Relaxed structures from a DFT study of an N vacancy near the interface of SiO2 on GaN(1-100)

They can include metastable forms and reference structures, such as a clean host or a free molecule. Learned potentials proposed many of the starting structures, and made any amorphous part.

A periodic cell (Ga80H4N79O70Si35, charge +2, net moment 1 μB), relaxed in r2SCAN:
268
Lattice="12.7344 0 0 0 10.3688 0 -0.7418 0.9081 25.2844" pbc="T T T"
N 10.896 4.709 0.416
Ga 10.893 2.743 0.585
N 4.566 4.846 0.626
Ga 10.928 7.943 0.645
Ga 1.394 8.046 0.595
N 10.854 9.896 0.646
N 1.462 10.036 0.599
Ga 1.406 2.807 0.676
N 7.712 4.616 0.7
N 1.395 4.755 0.662
Ga 7.738 8.025 0.684
Ga 4.592 2.894 0.814
Ga 4.553 8.066 0.804
N 4.617 10.021 0.835
Ga 7.728 2.708 0.946
N 7.697 9.995 0.903
Ga 12.479 5.435 1.448
Ga 12.52 0.237 1.477
Ga 9.335 5.372 1.538
N 12.52 2.189 1.579
Ga 6.17 5.434 1.645
Ga 2.966 5.486 1.584
N 9.341 7.318 1.623
N 12.549 7.383 1.589
Ga 9.346 0.214 1.719
Ga 2.98 0.283 1.685
N 2.959 2.236 1.714
N 9.407 2.16 1.726
N 2.917 7.427 1.677
N 6.161 7.376 1.683
Ga 6.148 0.27 1.837
N 6.106 2.21 1.839
N 12.512 4.783 3.349
Ga 12.465 2.844 3.381
N 2.961 4.806 3.439
N 9.351 4.776 3.417
Ga 12.528 8.004 3.419
N 12.532 9.992 3.377
Ga 9.365 2.828 3.514
Ga 2.964 2.863 3.518
N 6.149 4.804 3.492
Ga 2.943 8.021 3.5
Ga 6.162 8 3.518
Ga 9.347 7.972 3.459
N 9.354 9.931 3.525
N 2.961 10 3.506
Ga 6.149 2.859 3.606
N 6.147 9.951 3.613
Ga 1.35 5.442 4.335
Ga 10.937 5.423 4.349
Ga 1.35 0.197 4.376
Ga 10.956 0.217 4.386
N 7.776 2.186 4.448
N 10.98 2.178 4.412
Ga 4.552 5.444 4.403
Ga 7.768 5.423 4.389
N 1.353 7.389 4.414
N 4.537 7.389 4.423
N 7.764 7.366 4.42
N 10.959 7.371 4.387
Ga 4.547 0.245 4.464
Ga 7.771 0.225 4.454
N 4.52 2.201 4.464
Ga 1.377 2.827 6.196
Ga 10.939 2.832 6.239
N 1.363 4.774 6.173
N 4.56 4.792 6.238
N 7.764 4.781 6.23
N 10.935 4.783 6.197
Ga 10.951 8.002 6.235
N 1.367 9.982 6.215
N 10.953 9.957 6.226
Ga 4.563 2.843 6.279
Ga 7.771 2.829 6.272
Ga 1.368 8.007 6.253
Ga 4.549 8.011 6.267
Ga 7.76 8.005 6.257
N 4.546 9.962 6.277
N 7.762 9.957 6.276
N -0.198 2.184 7.128
N 2.948 2.186 7.13
Ga 2.955 5.424 7.133
Ga 12.512 5.417 7.144
N 6.165 2.187 7.162
N 9.364 2.185 7.181
Ga 6.171 5.422 7.15
Ga 9.353 5.416 7.157
N -0.198 7.37 7.202
N 2.948 7.378 7.198
N 6.149 7.371 7.166
N 9.365 7.367 7.16
Ga 2.957 10.601 7.167
Ga 6.157 10.599 7.162
Ga 9.362 10.597 7.163
Ga 12.521 10.597 7.165
Ga -0.219 2.827 8.975
Ga 2.955 2.83 8.966
Ga 6.171 2.831 8.992
Ga 9.345 2.825 9.022
N -0.222 4.78 8.982
N 2.949 4.784 8.963
N 6.173 4.782 8.989
N 9.353 4.774 8.998
Ga 6.147 8.006 9.003
Ga 9.367 8.006 8.993
N -0.202 9.955 8.997
N 2.953 9.958 8.993
N 6.147 9.955 8.984
N 9.354 9.961 8.995
Ga -0.188 8.004 9.058
Ga 2.953 8.012 9.056
N 1.37 2.162 9.858
N 4.561 2.172 9.856
N 10.941 2.188 9.934
Ga 1.364 5.44 9.902
Ga 4.56 5.425 9.863
Ga 7.769 5.395 9.938
N 7.76 7.348 9.87
Ga 1.381 10.57 9.942
Ga 4.554 10.584 9.897
Ga 7.739 10.612 9.88
Ga 10.944 10.597 9.917
N 7.743 2.199 9.954
Ga 10.928 5.401 9.952
N 4.549 7.375 9.973
N 10.951 7.355 9.956
N 1.396 7.386 10.079
Ga 1.367 2.848 11.637
Ga 4.559 2.827 11.657
N 1.35 4.81 11.711
N 4.562 4.785 11.666
Ga 7.768 8.018 11.656
N 4.544 9.94 11.725
N 10.949 9.939 11.734
N 7.72 9.964 11.681
Ga 7.718 2.824 11.815
Ga 10.941 2.837 11.777
N 7.785 4.766 11.802
N 10.907 4.784 11.804
Ga 4.587 8.007 11.823
Ga 10.947 7.989 11.78
N 1.392 9.916 11.787
Ga 1.382 7.99 12
N 2.951 2.208 12.528
N -0.165 2.132 12.617
N 9.34 2.137 12.643
Ga 2.975 5.363 12.621
N 6.234 7.32 12.637
Ga 9.325 10.574 12.601
N 6.088 2.134 12.722
Ga 6.146 5.357 12.652
N 9.312 7.412 12.662
Ga -0.213 10.537 12.707
Ga 6.145 10.544 12.667
Ga 2.978 10.599 12.713
Ga -0.222 5.352 12.761
Ga 9.344 5.43 12.816
N -0.248 7.308 12.919
N 3.095 7.338 13.081
H 9.371 2.412 13.628
Si 2.896 2.853 14.171
O 2.9 4.442 14.159
O 5.943 4.407 14.19
O 6.036 9.541 14.203
O 9.138 9.771 14.197
Si 0.038 2.741 14.253
Si 5.752 2.827 14.332
O -0.16 4.326 14.262
Si 6.361 7.973 14.271
Si 9.208 8.176 14.268
O -0.191 9.605 14.281
Si 12.148 8.071 14.527
O 9.493 5.047 14.588
O 1.517 2.265 14.782
O 4.267 2.313 14.826
Si 3.593 7.396 14.796
O 7.811 7.606 14.906
O 10.602 7.765 14.95
O 5.172 7.142 15.013
H 3.385 9.789 15.024
O 11.652 1.91 15.06
O 6.677 2.144 15.426
O 3.59 8.999 15.601
O 2.788 6.487 15.824
O 0.16 7.394 15.781
Si 9.377 4.719 16.162
O 7.91 4.142 16.482
Si 11.377 2.297 16.606
O 10.399 3.548 16.602
Si 7.293 2.706 16.811
O 8.276 1.485 17.119
O 9.624 5.889 17.246
O 0.056 2.727 17.253
Si 3.892 9.248 17.347
O 10.799 1.042 17.436
Si 0.078 7.631 17.396
Si 2.77 6.442 17.466
O 0.372 9.218 17.574
O 2.754 10.352 17.579
O 3.675 7.746 17.843
O 1.258 6.666 17.964
O 5.278 9.72 18.008
O 6.316 2.958 18.052
O 3.422 5.14 18.139
Si 9.369 1.084 18.199
O 11.471 7.325 18.209
Si 1.411 10.042 18.475
Si 10.112 6.551 18.633
Si 0.431 2.554 18.815
O 9.031 10.026 18.792
O 0.836 1.019 19.095
O 1.634 3.533 19.118
O 8.923 7.513 19.144
O 9.395 2.245 19.33
O 4.147 2.82 19.319
Si 3.114 4.051 19.324
Si 5.736 2.599 19.506
O 1.89 9.04 19.618
Si 5.646 9.9 19.631
O 11.929 2.969 19.741
Si 8.556 8.911 19.839
O 6.055 1.066 19.87
O 10.442 5.61 19.932
O 6.937 9.005 20.038
Si 10.585 2.407 20.422
O 4.317 9.591 20.519
O 6.355 3.487 20.713
O 3.192 4.686 20.795
O 3.307 7.247 20.847
Si 2.921 8.795 20.821
O 10.901 0.922 20.948
O 8.173 5.358 21.16
O 5.503 5.906 21.228
O 9.417 9.111 21.213
Si 9.771 5.09 21.323
O 10.082 3.505 21.488
Si 6.691 4.837 21.532
Si 3.901 5.926 21.506
O 12.054 8.99 21.765
Si 10.712 9.921 21.783
O 2.05 9.153 22.118
O 10.358 5.772 22.708
Si 0.575 9.292 22.78
O 3.482 5.839 23.081
O 0.312 10.88 23.11
O 6.687 4.696 23.157
O 10.53 10.428 23.305
O 2.63 0.883 23.845
O 8.215 11.066 23.826
O 5.426 11.091 23.893
O 8.272 6.614 23.953
Si 9.88 6.475 24.093
O 5.63 6.838 24.149
O 0.553 8.431 24.147
Si 6.897 5.863 24.248
Si 9.752 1.044 24.279
Si 1.098 1.291 24.252
O 10.117 2.606 24.368
O 0.797 2.856 24.37
Si 4.035 6.642 24.358
O 10.451 7.931 24.372
Si 6.861 1.188 24.543
Si 4.025 1.31 24.504
O 3.466 8.12 24.522
H 7.053 8.745 24.461
O 4.045 2.907 24.56
O 6.947 2.762 24.665
H 0.688 5.999 24.978

A periodic cell (Ga80H4N79O70Si35, charge +3), relaxed in r2SCAN:
268
Lattice="12.7344 0 0 0 10.3688 0 -0.7418 0.9081 25.2844" pbc="T T T"
N 10.889 4.707 0.422
Ga 10.884 2.742 0.583
N 4.557 4.843 0.624
Ga 10.921 7.942 0.643
Ga 1.389 8.043 0.593
N 10.848 9.895 0.646
N 1.455 10.033 0.603
Ga 1.399 2.805 0.676
N 7.705 4.615 0.706
N 1.387 4.752 0.664
Ga 7.731 8.023 0.684
Ga 4.585 2.892 0.811
Ga 4.546 8.065 0.803
N 4.609 10.018 0.84
Ga 7.72 2.706 0.944
N 7.69 9.992 0.907
Ga 12.472 5.435 1.445
Ga 12.513 0.234 1.475
Ga 9.328 5.37 1.538
N 12.513 2.186 1.581
Ga 6.162 5.432 1.641
Ga 2.959 5.485 1.58
N 9.336 7.316 1.627
N 12.543 7.382 1.592
Ga 9.339 0.212 1.716
Ga 2.973 0.28 1.686
N 2.951 2.233 1.72
N 9.399 2.157 1.729
N 2.911 7.425 1.681
N 6.154 7.374 1.686
Ga 6.141 0.268 1.837
N 6.099 2.208 1.841
Ga 12.438 2.849 3.371
N 2.955 4.806 3.443
N 9.344 4.774 3.423
N 12.504 4.783 3.354
Ga 12.523 8.002 3.418
N 12.526 9.992 3.384
Ga 9.354 2.826 3.513
Ga 2.972 2.866 3.515
N 6.142 4.803 3.496
Ga 2.936 8.019 3.5
Ga 6.155 7.998 3.517
Ga 9.341 7.969 3.457
N 9.347 9.929 3.528
N 2.954 9.999 3.514
Ga 6.145 2.858 3.604
N 6.141 9.948 3.618
Ga 1.344 5.439 4.333
Ga 10.93 5.423 4.349
Ga 1.343 0.197 4.38
Ga 10.947 0.215 4.383
N 10.969 2.176 4.417
Ga 4.546 5.444 4.402
Ga 7.761 5.422 4.387
N 1.347 7.386 4.42
N 4.53 7.388 4.429
N 7.758 7.364 4.424
N 10.954 7.37 4.391
Ga 4.542 0.242 4.463
Ga 7.765 0.222 4.451
N 4.518 2.198 4.472
N 7.768 2.183 4.455
Ga 1.372 2.815 6.166
Ga 10.933 2.831 6.238
N 1.358 4.769 6.178
N 4.554 4.791 6.246
N 7.758 4.779 6.237
N 10.93 4.781 6.204
Ga 10.945 7.999 6.232
N 1.361 9.978 6.226
N 10.942 9.955 6.232
Ga 4.557 2.842 6.28
Ga 7.766 2.828 6.271
Ga 1.361 8.004 6.252
Ga 4.543 8.009 6.265
Ga 7.756 8.002 6.253
N 4.541 9.96 6.286
N 7.756 9.954 6.283
N -0.202 2.184 7.132
N 2.941 2.186 7.139
Ga 2.946 5.421 7.13
Ga 6.165 5.42 7.148
Ga 12.509 5.413 7.141
N 6.159 2.186 7.173
N 9.357 2.183 7.189
Ga 9.348 5.415 7.156
N -0.204 7.367 7.209
N 2.942 7.377 7.208
N 6.143 7.369 7.171
N 9.36 7.366 7.165
Ga 2.951 10.603 7.161
Ga 6.154 10.599 7.155
Ga 9.354 10.596 7.165
Ga 12.508 10.599 7.155
Ga -0.229 2.833 8.967
Ga 2.947 2.836 8.961
Ga 6.171 2.834 8.991
Ga 9.34 2.825 9.021
N -0.223 4.784 8.993
N 2.944 4.788 8.974
N 6.166 4.783 9
N 9.349 4.774 9.006
Ga 6.148 7.997 8.998
Ga 9.365 8.004 8.989
N 6.148 9.949 8.992
N -0.223 9.951 8.999
N 2.947 9.963 9.01
N 9.343 9.961 9.009
Ga -0.199 7.997 9.055
Ga 2.945 8.01 9.053
N 1.363 2.168 9.869
N 4.555 2.173 9.871
N 10.937 2.191 9.941
Ga 1.36 5.449 9.906
Ga 4.553 5.428 9.862
Ga 7.767 5.393 9.939
N 7.758 7.346 9.871
Ga 1.345 10.58 9.897
Ga 4.569 10.589 9.863
Ga 7.734 10.615 9.887
Ga 10.929 10.603 9.922
N 7.737 2.198 9.965
Ga 10.924 5.403 9.955
N 4.544 7.381 9.979
N 10.945 7.357 9.966
N 1.391 7.396 10.092
Ga 1.332 2.886 11.634
Ga 7.779 8.012 11.648
Ga 4.579 2.856 11.657
N 1.352 4.832 11.728
N 4.554 4.798 11.68
N 10.94 9.942 11.747
N 7.698 9.959 11.701
Ga 7.723 2.824 11.819
Ga 10.931 2.846 11.777
N 7.785 4.764 11.813
N 10.907 4.789 11.812
Ga 4.576 7.974 11.823
Ga 10.945 7.989 11.786
N 1.37 9.914 11.799
N 4.541 9.932 11.756
Ga 1.376 7.971 12.011
Ga 2.952 10.715 12.354
N 2.943 2.222 12.524
N -0.172 2.143 12.622
N 6.242 7.315 12.623
Ga 9.317 10.579 12.609
N 6.085 2.122 12.734
N 9.337 2.138 12.654
Ga 6.149 5.34 12.659
Ga 2.972 5.373 12.652
N 9.31 7.417 12.669
Ga 6.152 10.545 12.69
Ga -0.244 10.558 12.729
Ga -0.233 5.362 12.781
Ga 9.347 5.432 12.826
N -0.251 7.318 12.934
N 3.1 7.362 13.093
H 9.371 2.411 13.639
Si 2.886 2.842 14.196
O 2.91 4.427 14.179
O 5.929 4.382 14.193
O 5.917 9.477 14.245
O 9.063 9.778 14.197
Si 0.03 2.743 14.264
Si 5.744 2.805 14.35
O -0.132 4.331 14.274
Si 6.364 7.892 14.265
Si 9.202 8.186 14.27
O -0.163 9.618 14.288
Si 12.153 8.091 14.546
O 9.536 5.082 14.596
O 1.509 2.231 14.769
O 4.254 2.257 14.806
Si 3.615 7.428 14.818
O 7.809 7.598 14.911
O 5.18 7.04 14.974
O 10.598 7.816 14.954
H 4.702 9.447 15.039
O 11.634 1.918 15.059
O 6.641 2.101 15.45
O 3.846 9.06 15.542
O 2.743 6.574 15.825
O 0.142 7.408 15.802
Si 9.382 4.72 16.164
O 7.915 4.108 16.399
Si 11.381 2.304 16.617
O 10.414 3.564 16.614
Si 7.306 2.689 16.81
O 8.297 1.474 17.101
O 0.072 2.728 17.235
O 9.571 5.883 17.262
Si 3.902 9.272 17.318
O 10.81 1.044 17.438
Si 0.047 7.645 17.422
Si 2.751 6.485 17.48
O 2.705 10.316 17.49
O 0.312 9.233 17.607
O 3.674 7.775 17.834
O 1.243 6.696 17.984
O 5.264 9.766 18.007
O 6.365 2.98 18.066
O 3.41 5.167 18.108
Si 9.377 1.072 18.2
O 11.436 7.308 18.207
Si 1.403 10.049 18.458
Si 10.081 6.54 18.649
Si 0.444 2.57 18.805
O 9.037 10.007 18.773
O 0.875 1.042 19.081
O 1.631 3.568 19.107
O 8.896 7.503 19.164
O 9.392 2.231 19.33
O 4.152 2.844 19.259
Si 3.118 4.074 19.3
Si 5.736 2.621 19.502
O 1.905 9.059 19.599
Si 5.637 9.925 19.637
O 11.924 2.967 19.713
Si 8.546 8.914 19.841
O 6.047 1.089 19.872
O 10.431 5.598 19.937
O 6.928 9.026 20.03
Si 10.592 2.4 20.416
O 4.313 9.61 20.525
O 6.326 3.506 20.72
O 3.223 4.698 20.772
O 3.307 7.258 20.83
Si 2.918 8.806 20.815
O 10.919 0.916 20.936
O 8.174 5.343 21.174
O 5.515 5.937 21.235
O 9.408 9.123 21.21
Si 9.77 5.076 21.333
O 10.093 3.492 21.488
Si 6.683 4.848 21.542
Si 3.909 5.944 21.497
O 12.046 8.982 21.768
Si 10.71 9.922 21.78
O 2.039 9.15 22.108
O 10.356 5.761 22.716
Si 0.568 9.285 22.78
O 3.482 5.849 23.069
O 0.304 10.873 23.113
O 6.67 4.7 23.166
O 10.524 10.434 23.299
O 2.623 0.874 23.849
O 8.208 11.061 23.831
O 5.418 11.084 23.897
O 8.267 6.612 23.959
Si 9.875 6.472 24.095
O 0.551 8.425 24.148
O 5.623 6.844 24.163
Si 9.745 1.044 24.276
Si 1.091 1.286 24.252
Si 6.889 5.866 24.253
O 10.108 2.606 24.37
O 0.79 2.851 24.374
Si 4.027 6.644 24.354
O 10.449 7.927 24.374
Si 6.853 1.185 24.544
Si 4.017 1.305 24.505
O 3.453 8.118 24.525
H 7.053 8.743 24.462
O 4.035 2.902 24.562
O 6.939 2.759 24.665
H 0.681 5.995 24.98

A periodic cell (Ga80H4N79O70Si35, charge +3), relaxed in HSE06:
268
Lattice="12.7344 0 0 0 10.3688 0 -0.7418 0.9081 25.2844" pbc="T T T"
N 10.889 4.701 0.394
Ga 10.856 2.742 0.491
Ga 1.404 2.83 0.63
N 1.399 4.771 0.627
N 4.576 4.851 0.614
Ga 10.917 7.951 0.609
Ga 1.396 8.068 0.562
N 10.85 9.903 0.631
N 1.46 10.056 0.592
Ga 4.637 2.909 0.715
N 7.714 4.625 0.686
Ga 7.74 8.033 0.672
Ga 4.569 8.076 0.772
N 4.619 10.031 0.819
Ga 7.731 2.718 0.91
N 7.697 10.003 0.895
Ga 12.512 0.232 1.441
Ga 12.472 5.47 1.367
N 12.509 2.195 1.52
Ga 9.333 5.381 1.512
Ga 2.973 5.526 1.517
Ga 6.18 5.449 1.624
N 9.347 7.326 1.613
N 12.548 7.396 1.56
Ga 9.344 0.222 1.698
Ga 2.983 0.28 1.656
N 2.967 2.245 1.666
N 9.413 2.174 1.709
N 2.922 7.447 1.652
N 6.161 7.388 1.677
Ga 6.151 0.282 1.816
N 6.102 2.229 1.822
Ga 12.158 2.972 3.172
Ga 3.322 3.017 3.306
N 12.501 4.821 3.318
N 9.352 4.785 3.404
N 2.984 4.86 3.415
Ga 9.34 7.989 3.444
Ga 12.49 7.958 3.384
N 12.51 9.978 3.35
Ga 9.321 2.839 3.504
N 6.156 4.817 3.482
Ga 2.987 7.983 3.472
Ga 6.177 8.022 3.506
N 2.978 9.997 3.483
N 9.355 9.95 3.51
Ga 6.207 2.874 3.593
N 6.147 9.974 3.597
Ga 1.351 5.437 4.33
Ga 10.949 0.221 4.383
N 10.98 2.194 4.402
Ga 7.773 5.447 4.393
Ga 4.594 5.491 4.423
Ga 10.911 5.456 4.362
N 1.357 7.414 4.407
N 4.558 7.417 4.426
N 7.767 7.387 4.415
N 10.948 7.389 4.385
Ga 1.341 10.148 4.37
Ga 4.556 0.247 4.465
Ga 7.773 0.226 4.456
N 4.544 2.217 4.465
N 7.781 2.191 4.456
Ga 10.931 2.864 6.248
N 1.368 4.818 6.188
N 4.568 4.818 6.234
N 7.767 4.8 6.223
N 10.938 4.806 6.191
Ga 10.944 8.028 6.244
N 1.369 9.981 6.229
N 10.957 9.986 6.214
Ga 7.773 2.849 6.291
Ga 4.579 2.878 6.295
Ga 1.374 7.976 6.303
Ga 4.566 8.041 6.284
Ga 7.763 8.024 6.267
N 4.548 9.993 6.27
N 7.763 9.976 6.271
Ga 1.374 2.992 6.639
N 2.974 2.201 7.154
N 6.165 2.209 7.163
N 9.37 2.206 7.176
N 12.511 2.197 7.158
Ga 6.185 5.446 7.175
Ga 9.347 5.438 7.176
Ga 2.999 5.471 7.171
Ga 12.477 5.464 7.18
N -0.209 7.397 7.21
N 2.968 7.405 7.207
N 6.154 7.393 7.167
N 9.369 7.386 7.156
Ga 2.969 10.603 7.191
Ga 6.164 10.618 7.182
Ga 9.359 10.615 7.176
Ga 12.512 10.598 7.186
Ga 6.179 2.848 9.017
Ga 9.34 2.842 9.043
N -0.219 4.793 8.987
N 2.957 4.795 8.968
N 6.174 4.799 8.992
N 9.357 4.79 8.996
Ga 6.15 8.021 9.03
Ga 9.372 8.021 9.01
N -0.202 9.975 8.995
N 2.957 9.98 8.996
N 6.149 9.971 8.984
N 9.358 9.977 8.987
Ga -0.252 2.843 9.066
Ga 2.996 2.844 9.058
Ga -0.18 8.025 9.099
Ga 2.962 8.034 9.1
N 1.372 2.183 9.862
N 4.586 2.181 9.882
Ga 4.571 5.448 9.903
Ga 1.372 5.463 9.933
N 7.769 7.361 9.864
Ga 4.564 10.587 9.937
Ga 7.742 10.624 9.896
Ga 10.939 10.602 9.939
N 7.746 2.212 9.953
N 10.921 2.196 9.957
Ga 7.772 5.409 9.962
Ga 10.922 5.42 9.981
N 4.556 7.394 9.984
N 10.954 7.371 9.958
Ga 1.381 10.58 9.968
N 1.402 7.404 10.08
Ga 4.566 2.842 11.705
Ga 1.377 2.869 11.673
N 1.363 4.829 11.72
N 4.562 4.796 11.684
Ga 7.776 8.031 11.667
N 10.95 9.948 11.735
N 4.536 9.952 11.736
N 7.725 9.976 11.678
Ga 7.714 2.831 11.841
Ga 10.937 2.848 11.821
N 7.788 4.771 11.8
N 10.909 4.793 11.808
Ga 10.96 8 11.805
N 1.386 9.928 11.769
Ga 4.578 8.019 11.878
Ga 1.418 8.012 12.064
N 2.953 2.217 12.522
N -0.163 2.14 12.617
N 6.253 7.325 12.612
Ga 9.326 10.575 12.617
N 6.097 2.13 12.732
N 9.336 2.139 12.655
Ga 2.987 5.407 12.675
Ga 6.149 5.373 12.674
N 9.322 7.415 12.655
Ga -0.202 10.542 12.718
Ga 6.14 10.538 12.689
Ga 2.965 10.609 12.74
Ga -0.212 5.366 12.772
Ga 9.34 5.438 12.833
N -0.24 7.316 12.914
N 3.099 7.362 13.107
H 9.359 2.41 13.639
Si 2.893 2.848 14.178
O 2.876 4.431 14.158
O 5.981 4.392 14.182
O 6.095 9.518 14.191
O 9.154 9.761 14.198
H 2.89 10.254 14.215
Si 0.037 2.749 14.264
O -0.18 4.328 14.253
Si 6.373 7.951 14.27
Si 9.216 8.169 14.273
O -0.218 9.598 14.271
Si 5.758 2.824 14.351
Si 12.152 8.066 14.536
O 9.459 5.012 14.587
O 1.508 2.276 14.778
O 4.272 2.333 14.816
O 5.208 7.052 14.932
Si 3.637 7.471 14.912
O 7.829 7.581 14.892
O 10.607 7.742 14.937
O 11.643 1.914 15.049
O 6.665 2.135 15.448
O 3.705 8.907 15.687
O 0.165 7.367 15.766
O 2.848 6.436 15.85
Si 9.35 4.696 16.165
O 7.89 4.123 16.505
Si 11.358 2.282 16.599
O 10.372 3.524 16.591
Si 7.27 2.69 16.839
O 8.245 1.465 17.144
O 9.607 5.869 17.237
O 0.025 2.713 17.256
Si 3.898 9.158 17.299
O 10.774 1.016 17.402
Si 0.097 7.574 17.389
Si 2.784 6.405 17.486
O 0.398 9.151 17.577
O 2.791 10.284 17.648
O 1.245 6.576 17.942
O 3.627 7.701 17.967
O 5.283 9.625 18.015
O 6.308 2.948 18.089
Si 9.361 1.057 18.191
O 3.422 5.089 18.161
O 11.476 7.28 18.189
Si 1.434 9.984 18.476
Si 10.112 6.533 18.611
Si 0.431 2.498 18.803
O 9.039 10.004 18.799
O 0.808 0.96 19.06
O 1.64 3.46 19.117
O 8.932 7.494 19.142
O 9.415 2.21 19.328
Si 3.102 4.01 19.333
O 4.148 2.796 19.383
Si 5.73 2.549 19.529
Si 5.631 9.844 19.607
O 1.829 9.009 19.68
O 11.949 2.924 19.758
Si 8.547 8.886 19.83
O 6.038 1.013 19.866
O 10.429 5.587 19.916
O 6.939 8.977 20.053
Si 10.596 2.382 20.416
O 4.316 9.549 20.533
O 6.365 3.416 20.757
O 3.135 4.66 20.808
Si 2.915 8.776 20.822
O 3.286 7.229 20.927
O 10.892 0.912 20.99
O 8.159 5.324 21.161
O 5.478 5.838 21.23
O 9.418 9.081 21.209
Si 9.757 5.061 21.289
O 10.085 3.487 21.477
Si 6.682 4.792 21.523
Si 3.877 5.881 21.501
O 12.055 8.971 21.77
Si 10.706 9.891 21.769
O 2.067 9.162 22.144
O 10.332 5.747 22.694
Si 0.583 9.281 22.758
O 3.501 5.785 23.1
O 0.295 10.865 23.117
O 6.7 4.707 23.167
O 10.517 10.368 23.313
O 2.622 0.879 23.845
O 8.209 11.05 23.82
O 5.426 11.065 23.889
O 8.272 6.655 23.969
Si 9.874 6.473 24.054
O 0.555 8.429 24.141
Si 9.748 1.018 24.242
Si 1.092 1.293 24.223
Si 6.901 5.887 24.224
O 5.636 6.864 24.157
O 10.113 2.579 24.322
Si 4.044 6.642 24.327
O 0.8 2.857 24.354
O 10.487 7.898 24.38
H 7.048 8.765 24.443
Si 6.858 1.175 24.525
Si 4.027 1.295 24.471
O 4.061 2.89 24.503
O 3.454 8.102 24.523
O 6.94 2.748 24.652
H 0.696 6.008 24.941
